Relaxed structures: NaGeP

In NaGeP, every P atom was replaced by N or As. Each began in the structure of NaGeP, and the atoms and the lattice relaxed within its symmetry.

NaGeP (P63mc), relaxed in AM05 (VASP):
{"group": "P6_3mc", "cell": {"a": 3.622, "c": 11.387}, "sites": [["Ge", "2a", 0, 0, 0.2102], ["Na", "2b", "1/3", "2/3", 0.001], ["P", "2b", "1/3", "2/3", 0.3131]]}

NaGeP (P63mc), relaxed in WC (SIESTA):
{"group": "P6_3mc", "cell": {"a": 3.652, "c": 11.319}, "sites": [["Ge", "2a", 0, 0, 0.2087], ["Na", "2b", "1/3", "2/3", 0.0014], ["P", "2b", "1/3", "2/3", 0.3142]]}

NaGeN (P63mc), relaxed in AM05 (VASP):
{"group": "P6_3mc", "cell": {"a": 3.063, "c": 10.453}, "sites": [["Ge", "2a", 0, 0, 0.2274], ["N", "2b", "1/3", "2/3", 0.3158], ["Na", "2b", "1/3", "2/3", 0.981]]}

NaGeN (P63mc), relaxed in WC (SIESTA):
{"group": "P6_3mc", "cell": {"a": 3.095, "c": 10.433}, "sites": [["Ge", "2a", 0, 0, 0.2262], ["N", "2b", "1/3", "2/3", 0.318], ["Na", "2b", "1/3", "2/3", 0.98]]}

NaGeAs (P63mc), relaxed in AM05 (VASP):
{"group": "P6_3mc", "cell": {"a": 3.766, "c": 11.501}, "sites": [["As", "2b", "1/3", "2/3", 0.3134], ["Ge", "2a", 0, 0, 0.2053], ["Na", "2b", "1/3", "2/3", 0.0055]]}

NaGeAs (P63mc), relaxed in WC (SIESTA):
{"group": "P6_3mc", "cell": {"a": 3.806, "c": 11.381}, "sites": [["As", "2b", "1/3", "2/3", 0.3152], ["Ge", "2a", 0, 0, 0.2039], ["Na", "2b", "1/3", "2/3", 0.0051]]}

NaGeAs (P63mc), held on the lattice of NaGeP, relaxed in AM05 (VASP):
{"group": "P6_3mc", "cell": {"a": 3.622, "c": 11.389}, "sites": [["As", "2b", "1/3", "2/3", 0.3149], ["Ge", "2a", 0, 0, 0.2033], ["Na", "2b", "1/3", "2/3", 0.006]]}

NaGeAs (P63mc), held on the lattice of NaGeP, relaxed in WC (SIESTA):
{"group": "P6_3mc", "cell": {"a": 3.652, "c": 11.319}, "sites": [["As", "2b", "1/3", "2/3", 0.3165], ["Ge", "2a", 0, 0, 0.2021], ["Na", "2b", "1/3", "2/3", 0.0056]]}
